Relaxed point defects in ZnMoO4 (P2/c)

Each is one defect in a periodic cell, named by the atoms that it adds and removes. Nearby atoms may have rearranged, and its site needn't be the most stable one. Unless it was free, the lattice is the bulk crystal's, which may come from another functional.

Co in place of one Zn atom (CoMo16O64Zn15, charge +2, atomic moments summing to 4.8 μB), loosely relaxed in r2SCAN:
96
Lattice="9.3536 -5.7418 -0.0013 -9.3536 -5.7418 0.0013 0.0201 -5.7418 -9.7385" pbc="T T T"
O 1.199 -15.052 -9.368
O -3.287 -14.952 -9.43
O -3.355 -9.203 -9.447
O 1.35 -9.197 -9.444
O -3.513 -12.162 -9.279
O 1.156 -12.205 -9.269
O 5.829 -12.199 -9.283
O 1.145 -6.395 -9.242
Mo -2.31 -13.237 -8.582
Co 0.022 -16.144 -8.523
Mo 2.346 -13.233 -8.463
Zn -4.664 -10.387 -8.499
Zn 0.019 -10.371 -8.523
Zn 4.7 -10.388 -8.543
Mo -2.318 -7.513 -8.524
Mo 2.351 -7.509 -8.52
O -5.795 -12.197 -7.761
O -1.119 -12.209 -7.776
O 3.549 -12.157 -7.765
O -1.113 -6.403 -7.798
O -1.161 -15.057 -7.676
O -6.029 -9.206 -7.612
O -1.317 -9.203 -7.6
O 3.39 -9.2 -7.598
O 1.32 -13.711 -6.978
O 6.107 -8.057 -7.03
O -3.338 -7.998 -7.007
O 1.338 -7.994 -7.018
O 5.876 -10.767 -6.876
O 1.119 -4.988 -6.917
O -3.521 -10.792 -6.84
O 1.169 -10.752 -6.846
Zn -0.012 -12.516 -6.065
Mo -7.017 -9.69 -6.066
Mo -2.333 -9.707 -6.089
Mo 2.378 -9.697 -6.095
Zn -4.672 -6.847 -6.081
Zn -0.008 -6.824 -6.106
Zn 4.726 -6.846 -6.109
Mo 6.977 -9.693 -6.027
O 3.559 -10.795 -5.352
O -1.131 -5.021 -5.357
O -5.838 -10.781 -5.346
O -1.131 -10.777 -5.337
O -6.007 -8.032 -5.174
O -1.306 -8.013 -5.162
O 3.375 -8.001 -5.176
O 8.035 -8.017 -5.158
O 5.98 -9.271 -4.568
O -8.042 -9.22 -4.577
O -3.345 -9.234 -4.573
O 1.358 -9.208 -4.568
O 1.158 -12.18 -4.391
O -3.523 -6.465 -4.413
O 5.836 -6.484 -4.41
O 1.158 -6.415 -4.436
Zn 4.689 -10.516 -3.655
Zn -4.67 -10.438 -3.65
Zn 0.033 -10.401 -3.664
Mo -2.32 -7.534 -3.662
Mo 2.321 -7.512 -3.69
Mo -7.018 -7.53 -3.643
Mo 7.049 -7.515 -3.619
Zn -0.014 -4.658 -3.644
O -1.142 -12.162 -2.869
O -5.814 -6.462 -2.892
O 3.535 -6.482 -2.899
O -1.141 -6.444 -2.915
O 3.396 -9.271 -2.741
O -5.993 -9.23 -2.73
O -1.296 -9.226 -2.728
O -1.341 -3.471 -2.737
O 1.337 -8.014 -2.151
O -3.331 -8.037 -2.131
O 5.995 -8.006 -2.133
O 1.321 -2.266 -2.144
O -3.542 -5.057 -1.952
O 1.146 -5.031 -1.969
O 5.853 -5.043 -1.957
O 1.15 -10.757 -1.949
Mo 2.397 -9.689 -1.283
Mo -2.319 -9.695 -1.237
Zn -4.663 -6.847 -1.224
Zn 0.026 -6.775 -1.24
Zn 4.647 -6.845 -1.202
Mo -2.361 -3.958 -1.211
Mo 2.347 -3.962 -1.216
Zn 0.021 -1.081 -1.197
O -1.152 -5.014 -0.458
O 3.535 -5.044 -0.463
O -1.101 -10.735 -0.389
O -5.86 -5.021 -0.427
O 3.264 -8.053 -0.278
O -1.303 -7.974 -0.328
O -1.323 -2.255 -0.287
O 3.35 -2.25 -0.3

Co in place of one Zn atom (CoMo16O64Zn15, charge +2, atomic moments summing to 0.8 μB), loosely relaxed in HSE06:
96
Lattice="9.3536 -5.7418 -0.0013 -9.3536 -5.7418 0.0013 0.0201 -5.7418 -9.7385" pbc="T T T"
O -3.335 -9.158 -9.454
O 1.367 -9.161 -9.456
O 1.254 -15.062 -9.36
O -3.238 -14.939 -9.429
O -3.502 -12.159 -9.259
O 1.146 -12.194 -9.258
O 5.863 -12.206 -9.273
O 1.156 -6.338 -9.225
Mo -2.296 -13.228 -8.624
Co 0.07 -16.353 -8.548
Mo 2.271 -13.278 -8.483
Zn 4.703 -10.359 -8.549
Zn -4.661 -10.338 -8.514
Zn 0.03 -10.32 -8.529
Mo -2.284 -7.477 -8.526
Mo 2.351 -7.5 -8.52
O -1.069 -15.117 -7.795
O -5.795 -12.234 -7.768
O -1.128 -12.233 -7.795
O 3.492 -12.235 -7.789
O -1.068 -6.324 -7.845
O -6.01 -9.207 -7.554
O -1.313 -9.162 -7.597
O 3.39 -9.178 -7.596
O 1.272 -13.747 -7
O 6.188 -8.088 -7.041
O -3.285 -7.956 -7.022
O 1.352 -7.977 -7.046
O 1.115 -4.974 -6.959
O 5.921 -10.724 -6.895
O -3.494 -10.753 -6.839
O 1.189 -10.714 -6.845
Zn -0.022 -12.516 -6.067
Mo -7.025 -9.709 -6.09
Mo -2.322 -9.688 -6.094
Mo 2.396 -9.689 -6.099
Zn -4.709 -6.901 -6.104
Zn 4.739 -6.886 -6.107
Zn 0.002 -6.808 -6.087
Mo 6.938 -9.667 -5.968
O -5.878 -10.787 -5.359
O -1.135 -10.757 -5.369
O 3.549 -10.8 -5.388
O -1.151 -4.982 -5.371
O -6.038 -8.059 -5.172
O -1.313 -8.003 -5.154
O 3.381 -8.026 -5.161
O 8.011 -8.031 -5.138
O -8.03 -9.228 -4.583
O -3.332 -9.234 -4.595
O 1.381 -9.212 -4.594
O 5.943 -9.327 -4.55
O 1.163 -12.201 -4.392
O -3.525 -6.49 -4.41
O 1.19 -6.458 -4.412
O 5.854 -6.519 -4.405
Zn 0.05 -10.36 -3.673
Mo -7.039 -7.553 -3.662
Mo -2.326 -7.526 -3.666
Mo 2.34 -7.539 -3.66
Zn 4.582 -10.514 -3.6
Zn -4.666 -10.424 -3.648
Mo 7.062 -7.507 -3.596
Zn -0.011 -4.633 -3.64
O -1.156 -12.148 -2.89
O -5.833 -6.502 -2.925
O 3.537 -6.49 -2.904
O -1.169 -6.431 -2.943
O 3.338 -9.25 -2.679
O -5.997 -9.234 -2.711
O -1.293 -9.208 -2.73
O -1.36 -3.449 -2.732
O 1.326 -8.021 -2.171
O 1.325 -2.283 -2.164
O -3.31 -8.04 -2.142
O 6.014 -7.985 -2.128
O 1.153 -10.78 -1.948
O -3.526 -5.032 -1.933
O 1.159 -5.014 -1.943
O 5.919 -5.012 -1.931
Zn 0.051 -6.768 -1.268
Mo -2.267 -9.679 -1.233
Mo 2.329 -9.72 -1.192
Zn -4.666 -6.873 -1.237
Zn 4.61 -6.898 -1.182
Mo 2.356 -3.955 -1.217
Mo -2.376 -3.935 -1.208
Zn 0.046 -1.078 -1.214
O -5.855 -5.037 -0.451
O -1.173 -4.962 -0.467
O 3.529 -5.019 -0.466
O -1.045 -10.675 -0.377
O -1.321 -7.919 -0.359
O 3.236 -8.064 -0.264
O -1.315 -2.223 -0.272
O 3.33 -2.241 -0.29

Co in place of one Zn atom (CoMo16O64Zn15, charge +1, atomic moments summing to 3.9 μB), loosely relaxed in HSE06:
96
Lattice="9.3536 -5.7418 -0.0013 -9.3536 -5.7418 0.0013 0.0201 -5.7418 -9.7385" pbc="T T T"
O -3.321 -14.945 -9.469
O -3.329 -9.194 -9.456
O 1.353 -9.19 -9.453
O 1.286 -15.042 -9.391
O -3.493 -12.198 -9.251
O 1.169 -12.218 -9.259
O 5.858 -12.21 -9.27
O 1.147 -6.393 -9.221
Mo -2.301 -13.27 -8.559
Co 0.009 -16.135 -8.515
Mo 2.335 -13.271 -8.492
Zn -4.651 -10.379 -8.512
Zn 0.02 -10.369 -8.523
Zn 4.687 -10.381 -8.535
Mo -2.305 -7.51 -8.524
Mo 2.34 -7.508 -8.52
O -5.819 -12.212 -7.773
O -1.133 -12.224 -7.787
O 3.528 -12.201 -7.795
O -1.113 -6.4 -7.817
O -1.239 -15.053 -7.658
O -5.992 -9.203 -7.572
O -1.317 -9.194 -7.591
O 3.367 -9.195 -7.589
O 1.344 -13.726 -6.999
O 6.089 -8.056 -7.032
O -3.311 -7.991 -7.024
O 1.345 -7.996 -7.025
O 1.141 -4.955 -6.875
O -3.499 -10.767 -6.829
O 5.863 -10.77 -6.842
O 1.179 -10.743 -6.83
Zn 0.001 -12.551 -6.072
Mo -6.994 -9.684 -6.074
Mo -2.326 -9.695 -6.091
Mo 2.369 -9.691 -6.091
Mo 7.003 -9.705 -6.07
Zn -4.676 -6.855 -6.091
Zn 4.717 -6.866 -6.1
Zn 0.003 -6.828 -6.093
O -5.842 -10.776 -5.352
O -1.144 -10.762 -5.357
O 3.537 -10.773 -5.361
O -1.149 -5.022 -5.36
O -6.007 -8.025 -5.156
O -1.319 -8.01 -5.156
O 3.361 -8.015 -5.155
O 8.033 -8.024 -5.151
O 6.012 -9.255 -4.596
O -8.009 -9.215 -4.576
O -3.336 -9.223 -4.594
O 1.356 -9.213 -4.584
O 1.173 -12.199 -4.382
O -3.514 -6.475 -4.395
O 1.174 -6.453 -4.403
O 5.85 -6.49 -4.399
Zn -4.669 -10.414 -3.652
Zn 0.017 -10.384 -3.657
Mo -2.325 -7.534 -3.661
Mo 2.331 -7.533 -3.663
Zn 0.003 -4.643 -3.65
Zn 4.678 -10.445 -3.649
Mo -7.014 -7.534 -3.645
Mo 7.043 -7.532 -3.642
O -1.156 -12.191 -2.902
O -5.825 -6.475 -2.911
O -1.157 -6.457 -2.927
O 3.523 -6.487 -2.91
O -6.001 -9.222 -2.71
O -1.328 -9.214 -2.73
O 3.353 -9.25 -2.707
O -1.338 -3.471 -2.724
O 1.335 -8.021 -2.157
O 6.012 -8.013 -2.151
O 1.334 -2.268 -2.15
O -3.331 -8.025 -2.149
O 5.86 -5.034 -1.953
O 1.163 -10.766 -1.945
O -3.52 -5.03 -1.945
O 1.159 -5.018 -1.948
Mo -2.34 -9.683 -1.233
Mo 2.358 -9.705 -1.226
Zn -4.665 -6.851 -1.216
Zn 4.654 -6.865 -1.208
Zn 0.017 -6.806 -1.236
Mo 2.342 -3.951 -1.215
Mo -2.351 -3.948 -1.216
Zn 0.015 -1.084 -1.209
O -5.846 -5.029 -0.463
O -1.163 -5 -0.475
O 3.516 -5.022 -0.476
O -1.121 -10.693 -0.433
O 3.287 -8.05 -0.276
O -1.327 -7.982 -0.31
O -1.328 -2.253 -0.281
O 3.326 -2.246 -0.282

Co in place of one Zn atom (CoMo16O64Zn15, atomic moments summing to 2.9 μB), loosely relaxed in HSE06:
96
Lattice="9.3536 -5.7418 -0.0013 -9.3536 -5.7418 0.0013 0.0201 -5.7418 -9.7385" pbc="T T T"
O -3.329 -14.951 -9.458
O -3.321 -9.203 -9.456
O 1.353 -9.205 -9.454
O 1.342 -14.973 -9.44
O -3.499 -12.202 -9.255
O 1.175 -12.21 -9.262
O 5.861 -12.209 -9.261
O 1.165 -6.449 -9.258
Co 0.018 -16.249 -8.521
Mo -2.316 -13.271 -8.528
Mo 2.351 -13.272 -8.516
Zn -4.657 -10.39 -8.526
Zn 0.019 -10.389 -8.522
Zn 4.695 -10.39 -8.518
Mo -2.314 -7.527 -8.52
Mo 2.349 -7.527 -8.524
O -5.824 -12.209 -7.784
O -1.138 -12.21 -7.783
O 3.535 -12.203 -7.791
O -1.128 -6.449 -7.787
O -1.305 -14.972 -7.605
O -5.988 -9.21 -7.585
O -1.316 -9.205 -7.59
O 3.359 -9.204 -7.588
O 1.356 -13.74 -7.01
O -3.322 -8.003 -7.018
O 1.343 -8.003 -7.021
O 6.034 -8.018 -7.024
O -3.503 -10.757 -6.831
O 1.175 -10.754 -6.83
O 5.856 -10.764 -6.83
O 1.173 -4.997 -6.825
Zn 0.012 -12.562 -6.086
Mo -6.995 -9.693 -6.083
Mo -2.329 -9.695 -6.086
Mo 2.354 -9.693 -6.087
Mo 7.042 -9.699 -6.104
Zn -4.665 -6.823 -6.09
Zn 0.009 -6.835 -6.07
Zn 4.689 -6.84 -6.094
O -5.825 -10.771 -5.35
O -1.147 -10.762 -5.353
O 3.53 -10.761 -5.352
O -1.138 -5.023 -5.352
O -5.994 -8.011 -5.153
O -1.325 -8.015 -5.151
O 8.038 -8.015 -5.161
O 3.357 -8.017 -5.149
O -8.004 -9.213 -4.578
O -3.338 -9.217 -4.589
O 1.341 -9.214 -4.588
O 6.031 -9.217 -4.592
O 1.173 -12.202 -4.392
O -3.509 -6.466 -4.392
O 1.173 -6.471 -4.386
O 5.844 -6.467 -4.4
Zn -4.668 -10.409 -3.652
Zn 0.006 -10.392 -3.653
Zn 4.685 -10.379 -3.654
Mo -7.005 -7.528 -3.655
Mo 7.019 -7.536 -3.663
Zn 0.012 -4.651 -3.653
Mo -2.333 -7.528 -3.649
Mo 2.35 -7.537 -3.643
O -1.156 -12.213 -2.921
O -5.827 -6.467 -2.914
O -1.155 -6.46 -2.915
O 3.526 -6.467 -2.908
O -5.999 -9.218 -2.715
O -1.333 -9.213 -2.727
O 3.339 -9.218 -2.715
O -1.324 -3.472 -2.718
O -3.344 -8.01 -2.152
O 6.012 -8.016 -2.158
O 1.34 -2.273 -2.155
O 1.332 -8.015 -2.146
O 1.154 -10.765 -1.953
O -3.514 -5.019 -1.953
O 1.163 -5.02 -1.952
O 5.841 -5.029 -1.954
Mo -2.341 -9.692 -1.222
Mo 2.329 -9.699 -1.203
Zn -4.673 -6.823 -1.214
Zn 0.004 -6.82 -1.22
Zn 4.68 -6.84 -1.212
Mo -2.337 -3.951 -1.22
Mo 2.346 -3.954 -1.22
Zn 0.006 -1.093 -1.237
O -1.156 -10.738 -0.48
O -5.84 -5.023 -0.475
O -1.158 -5.012 -0.475
O 3.519 -5.016 -0.474
O -1.341 -7.997 -0.295
O 3.335 -8.019 -0.283
O -1.327 -2.261 -0.285
O 3.338 -2.262 -0.287

Mn in place of one Zn atom (MnMo16O64Zn15, charge +3, atomic moments summing to 2 μB), loosely relaxed in r2SCAN:
96
Lattice="9.3536 -5.7418 -0.0013 -9.3536 -5.7418 0.0013 0.0201 -5.7418 -9.7385" pbc="T T T"
O -3.293 -14.94 -9.45
O -3.354 -9.177 -9.438
O 1.352 -9.175 -9.443
O 1.15 -15.143 -9.272
O -3.512 -12.159 -9.277
O 1.15 -12.219 -9.264
O 5.837 -12.204 -9.29
O 1.108 -6.342 -9.222
Mo -2.298 -13.235 -8.604
Mn 0.018 -16.242 -8.522
Zn -4.669 -10.374 -8.51
Zn 4.705 -10.375 -8.534
Zn 0.019 -10.346 -8.522
Mo -2.305 -7.499 -8.529
Mo 2.34 -7.498 -8.516
Mo 2.335 -13.234 -8.44
O -1.118 -15.143 -7.77
O -5.802 -12.204 -7.754
O -1.113 -12.218 -7.781
O 3.549 -12.157 -7.767
O -1.073 -6.345 -7.821
O -6.026 -9.198 -7.594
O -1.315 -9.177 -7.601
O 3.39 -9.177 -7.607
O 1.308 -13.698 -6.962
O 6.159 -8.082 -7.037
O -3.317 -7.971 -7.005
O 1.33 -7.978 -7.022
O 1.086 -4.947 -6.958
O -3.523 -10.787 -6.852
O 5.896 -10.759 -6.888
O 1.172 -10.738 -6.857
Zn -0.026 -12.504 -6.06
Mo -7.015 -9.68 -6.058
Mo -2.335 -9.708 -6.092
Mo 2.385 -9.693 -6.101
Zn -4.676 -6.856 -6.078
Zn -0.018 -6.82 -6.097
Zn 4.738 -6.846 -6.116
Mo 6.974 -9.687 -6.002
O 3.561 -10.8 -5.37
O -1.13 -5.026 -5.357
O -5.856 -10.79 -5.349
O -1.129 -10.777 -5.348
O -6.015 -8.047 -5.179
O -1.301 -8.014 -5.159
O 3.377 -7.997 -5.18
O 8.03 -8.027 -5.152
O 5.968 -9.31 -4.562
O -8.044 -9.223 -4.57
O -3.347 -9.241 -4.58
O 1.365 -9.206 -4.571
O 1.159 -12.177 -4.391
O -3.524 -6.477 -4.411
O 5.836 -6.501 -4.419
O 1.164 -6.401 -4.441
Zn 4.688 -10.569 -3.655
Zn -4.669 -10.445 -3.652
Zn 0.036 -10.397 -3.67
Mo -2.308 -7.537 -3.662
Mo 2.316 -7.509 -3.703
Mo -7.028 -7.535 -3.642
Mo 7.053 -7.51 -3.605
Zn -0.019 -4.656 -3.636
O -1.148 -12.144 -2.865
O -5.812 -6.476 -2.893
O 3.535 -6.501 -2.889
O -1.141 -6.437 -2.915
O 3.405 -9.312 -2.747
O -5.99 -9.24 -2.724
O -1.293 -9.224 -2.734
O -1.348 -3.465 -2.735
O 1.341 -8.027 -2.155
O -3.321 -8.048 -2.125
O 5.992 -7.999 -2.128
O 1.318 -2.271 -2.147
O 1.145 -5.035 -1.957
O 5.872 -5.05 -1.956
O 1.146 -10.765 -1.95
O -3.544 -5.06 -1.934
Mo 2.398 -9.685 -1.308
Mo -2.323 -9.681 -1.245
Zn -4.659 -6.856 -1.226
Zn 0.042 -6.762 -1.245
Zn 4.633 -6.846 -1.192
Mo -2.367 -3.952 -1.205
Mo 2.352 -3.965 -1.213
Zn 0.034 -1.077 -1.21
O 3.539 -5.044 -0.454
O -5.882 -5.015 -0.416
O -1.156 -4.997 -0.448
O -1.07 -10.69 -0.347
O 3.21 -8.083 -0.271
O -1.29 -7.958 -0.343
O -1.314 -2.237 -0.284
O 3.332 -2.227 -0.301

Mn in place of one Zn atom (MnMo16O64Zn15, charge +1, atomic moments summing to 3.9 μB), relaxed in r2SCAN:
96
Lattice="9.3536 -5.7418 -0.0013 -9.3536 -5.7418 0.0013 0.0201 -5.7418 -9.7385" pbc="T T T"
O 1.345 -9.207 -9.452
O 1.315 -15.001 -9.419
O -3.341 -14.945 -9.45
O -3.337 -9.202 -9.446
O -3.506 -12.181 -9.264
O 1.161 -12.181 -9.288
O 5.844 -12.191 -9.28
O 1.148 -6.422 -9.264
Mn 0.018 -16.223 -8.522
Mo -2.304 -13.251 -8.526
Mo 2.341 -13.25 -8.519
Zn -4.651 -10.401 -8.521
Zn 0.019 -10.385 -8.522
Zn 4.688 -10.401 -8.523
Mo -2.321 -7.524 -8.522
Mo 2.356 -7.524 -8.522
O -5.808 -12.191 -7.764
O -1.124 -12.182 -7.757
O 3.543 -12.182 -7.78
O -1.112 -6.423 -7.78
O -1.278 -15.001 -7.625
O -5.976 -9.204 -7.593
O -1.309 -9.208 -7.593
O 3.374 -9.202 -7.599
O 1.331 -13.715 -7.011
O -3.333 -7.999 -7.003
O 1.332 -7.993 -7.016
O 6.046 -8.026 -7.01
O 1.095 -4.936 -6.969
O -3.521 -10.779 -6.841
O 1.163 -10.76 -6.845
O 5.839 -10.782 -6.849
Zn 0.004 -12.536 -6.075
Mo -6.997 -9.67 -6.095
Mo -2.332 -9.707 -6.083
Mo 2.361 -9.699 -6.085
Mo 7.022 -9.71 -6.085
Zn -4.673 -6.825 -6.094
Zn -0.005 -6.838 -6.077
Zn 4.702 -6.847 -6.099
O -5.856 -10.792 -5.36
O -1.134 -10.778 -5.328
O 3.545 -10.79 -5.34
O -1.131 -5.05 -5.343
O -6 -8.036 -5.189
O -1.314 -8.02 -5.152
O 3.37 -8.013 -5.162
O 8.047 -8.011 -5.158
O -8.031 -9.22 -4.594
O -3.352 -9.237 -4.565
O 1.334 -9.215 -4.575
O 6.013 -9.235 -4.579
O 1.164 -12.19 -4.402
O -3.531 -6.469 -4.399
O 5.83 -6.46 -4.411
O 1.163 -6.437 -4.43
Zn -4.668 -10.449 -3.652
Zn 4.685 -10.417 -3.653
Mo -7.008 -7.534 -3.652
Mo -2.329 -7.534 -3.653
Mo 2.336 -7.524 -3.658
Zn 0 -4.663 -3.658
Zn 0.017 -10.404 -3.648
Mo 7.033 -7.524 -3.649
O -1.146 -12.179 -2.876
O -5.806 -6.469 -2.906
O 3.541 -6.46 -2.897
O -1.147 -6.449 -2.904
O -5.985 -9.237 -2.739
O -1.306 -9.22 -2.711
O 3.357 -9.235 -2.728
O -1.318 -3.473 -2.731
O 1.331 -2.278 -2.154
O -3.337 -8.036 -2.115
O 1.323 -8.011 -2.149
O 6.001 -8.012 -2.145
O 1.147 -10.791 -1.963
O -3.528 -5.048 -1.965
O 1.151 -5.036 -1.978
O 5.873 -5.05 -1.945
Mo -2.34 -9.669 -1.209
Mo 2.348 -9.71 -1.222
Zn -4.665 -6.825 -1.21
Zn 0.013 -6.793 -1.231
Zn 4.668 -6.846 -1.208
Mo -2.344 -3.957 -1.221
Mo 2.349 -3.966 -1.222
Zn 0.021 -1.096 -1.229
O -5.823 -5.041 -0.456
O -1.146 -5.018 -0.46
O 3.537 -5.036 -0.464
O -1.078 -10.677 -0.337
O -1.314 -7.973 -0.295
O 3.325 -8.026 -0.298
O -1.316 -2.251 -0.29
O 3.349 -2.257 -0.303

Mn in place of one Zn atom (MnMo16O64Zn15, charge -1, atomic moments summing to 3.9 μB), loosely relaxed in r2SCAN:
96
Lattice="9.3536 -5.7418 -0.0013 -9.3536 -5.7418 0.0013 0.0201 -5.7418 -9.7385" pbc="T T T"
O 1.336 -14.97 -9.455
O -3.338 -14.953 -9.441
O -3.337 -9.207 -9.443
O 1.336 -9.209 -9.446
O -3.515 -12.178 -9.277
O 1.166 -12.193 -9.273
O 5.839 -12.183 -9.264
O 1.16 -6.442 -9.286
Mn 0.019 -16.219 -8.522
Mo -2.329 -13.268 -8.528
Mo 2.366 -13.268 -8.517
Zn -4.66 -10.411 -8.525
Zn 0.02 -10.408 -8.522
Zn 4.695 -10.41 -8.521
Mo -2.32 -7.531 -8.522
Mo 2.354 -7.531 -8.522
O -5.802 -12.184 -7.782
O -1.129 -12.194 -7.77
O 3.553 -12.177 -7.768
O -1.125 -6.442 -7.759
O -1.3 -14.969 -7.59
O -5.978 -9.212 -7.602
O -1.3 -9.211 -7.596
O 3.371 -9.207 -7.6
O 1.337 -13.751 -7.009
O -3.342 -8.013 -7.006
O 1.332 -7.997 -7.011
O 6.008 -8.013 -7.014
O -3.518 -10.785 -6.842
O 1.159 -10.775 -6.848
O 5.833 -10.776 -6.833
O 1.166 -5.041 -6.83
Zn 0.005 -12.551 -6.091
Mo -6.997 -9.694 -6.082
Mo -2.329 -9.697 -6.087
Mo 2.351 -9.697 -6.087
Mo 7.034 -9.697 -6.084
Zn -4.653 -6.81 -6.085
Zn 0.002 -6.821 -6.063
Zn 4.688 -6.808 -6.097
O -5.803 -10.783 -5.341
O -1.132 -10.784 -5.34
O 3.542 -10.779 -5.335
O -1.129 -5.042 -5.318
O -5.977 -8.009 -5.164
O -1.308 -8.017 -5.154
O 3.374 -8.009 -5.166
O 8.042 -8.011 -5.166
O -8.023 -9.215 -4.578
O -3.351 -9.219 -4.576
O 1.324 -9.212 -4.583
O 6.007 -9.213 -4.566
O 1.155 -12.189 -4.416
O -3.523 -6.442 -4.403
O 1.158 -6.45 -4.4
O 5.828 -6.442 -4.408
Zn -4.669 -10.42 -3.653
Zn 0.004 -10.41 -3.662
Zn 4.686 -10.407 -3.653
Mo -7.004 -7.526 -3.658
Mo 2.355 -7.53 -3.652
Mo 7.014 -7.53 -3.655
Mo -2.333 -7.525 -3.648
Zn 0.014 -4.666 -3.642
O -1.141 -12.192 -2.905
O -5.813 -6.443 -2.902
O -1.139 -6.446 -2.891
O 3.542 -6.442 -2.901
O -5.986 -9.218 -2.73
O -1.313 -9.216 -2.727
O 3.364 -9.214 -2.739
O -1.31 -3.47 -2.721
O 1.324 -2.275 -2.154
O -3.359 -8.009 -2.142
O 1.328 -8.012 -2.14
O 5.996 -8.007 -2.14
O 1.146 -10.783 -1.987
O -3.526 -5.038 -1.969
O 1.145 -5.044 -1.963
O 5.82 -5.039 -1.967
Mo -2.34 -9.693 -1.223
Mo 2.337 -9.698 -1.224
Zn -4.685 -6.813 -1.22
Zn 0.014 -6.805 -1.215
Zn 4.678 -6.806 -1.211
Mo -2.335 -3.954 -1.218
Mo 2.347 -3.954 -1.218
Zn 0.014 -1.081 -1.242
O -1.15 -10.783 -0.475
O -5.818 -5.035 -0.472
O -1.144 -5.032 -0.456
O 3.536 -5.046 -0.465
O -1.319 -8.007 -0.298
O 3.363 -8.015 -0.294
O -1.316 -2.256 -0.293
O 3.357 -2.272 -0.299

Mn in place of one Zn atom (MnMo16O64Zn15, charge +5, atomic moments summing to 3.7 μB), loosely relaxed in r2SCAN:
96
Lattice="9.3536 -5.7418 -0.0013 -9.3536 -5.7418 0.0013 0.0201 -5.7418 -9.7385" pbc="T T T"
O -3.298 -14.941 -9.446
O -3.326 -9.177 -9.427
O 1.344 -9.176 -9.444
O 1.158 -15.136 -9.27
O -3.523 -12.159 -9.271
O 1.151 -12.216 -9.272
O 5.84 -12.199 -9.303
O 1.103 -6.341 -9.222
Mo -2.299 -13.233 -8.604
Mn 0.02 -16.22 -8.522
Zn -4.656 -10.376 -8.504
Zn 0.018 -10.379 -8.522
Zn 4.696 -10.374 -8.539
Mo -2.301 -7.477 -8.536
Mo 2.337 -7.476 -8.51
Mo 2.335 -13.233 -8.44
O -1.12 -15.138 -7.775
O -1.117 -12.217 -7.771
O 3.559 -12.16 -7.772
O -1.066 -6.343 -7.825
O -5.804 -12.198 -7.743
O -6.018 -9.199 -7.597
O -1.309 -9.176 -7.599
O 3.362 -9.179 -7.618
O 1.316 -13.695 -6.965
O 6.155 -8.089 -7.03
O -3.296 -7.977 -7.012
O 1.316 -7.978 -7.016
O 1.087 -4.942 -6.959
O 5.889 -10.77 -6.894
O 1.154 -10.735 -6.869
O -3.516 -10.787 -6.844
Zn -0.021 -12.512 -6.062
Mo -7.006 -9.68 -6.062
Mo -2.341 -9.716 -6.062
Mo 2.373 -9.704 -6.087
Zn -4.674 -6.857 -6.085
Zn -0.029 -6.801 -6.087
Zn 4.736 -6.842 -6.106
Mo 6.957 -9.694 -6.003
O 3.555 -10.81 -5.379
O -1.13 -5.022 -5.358
O -5.852 -10.793 -5.348
O -1.117 -10.775 -5.335
O -6.009 -8.045 -5.181
O -1.304 -8.015 -5.156
O 3.36 -8.007 -5.195
O 8.032 -8.031 -5.15
O 5.963 -9.313 -4.557
O -8.04 -9.216 -4.571
O -3.351 -9.239 -4.575
O 1.36 -9.211 -4.569
O 1.159 -12.17 -4.396
O -3.527 -6.48 -4.418
O 5.83 -6.505 -4.416
O 1.164 -6.399 -4.433
Zn 4.686 -10.579 -3.653
Zn -4.669 -10.454 -3.651
Zn 0.031 -10.397 -3.651
Mo -7.028 -7.528 -3.653
Mo -2.31 -7.529 -3.652
Mo 2.309 -7.506 -3.694
Zn -0.015 -4.655 -3.653
Mo 7.06 -7.506 -3.617
O -1.148 -12.141 -2.874
O -5.812 -6.478 -2.888
O 3.541 -6.505 -2.893
O -1.145 -6.427 -2.909
O 3.409 -9.313 -2.749
O -5.988 -9.238 -2.729
O -1.298 -9.213 -2.732
O -1.343 -3.468 -2.734
O 1.338 -8.03 -2.158
O -3.33 -8.046 -2.124
O 6.009 -8.008 -2.113
O 1.321 -2.273 -2.149
O 5.869 -5.05 -1.957
O 1.136 -5.036 -1.966
O 1.146 -10.758 -1.949
O -3.539 -5.069 -1.926
Mo 2.416 -9.691 -1.303
Mo -2.329 -9.681 -1.24
Zn -4.663 -6.857 -1.22
Zn 0.037 -6.77 -1.245
Zn 4.634 -6.839 -1.203
Mo -2.358 -3.963 -1.216
Mo 2.358 -3.976 -1.241
Zn 0.045 -1.055 -1.22
O 3.533 -5.048 -0.461
O -5.872 -5.025 -0.412
O -1.14 -4.993 -0.434
O -1.069 -10.685 -0.349
O 3.213 -8.088 -0.277
O -1.3 -7.953 -0.341
O -1.298 -2.234 -0.292
O 3.314 -2.235 -0.294
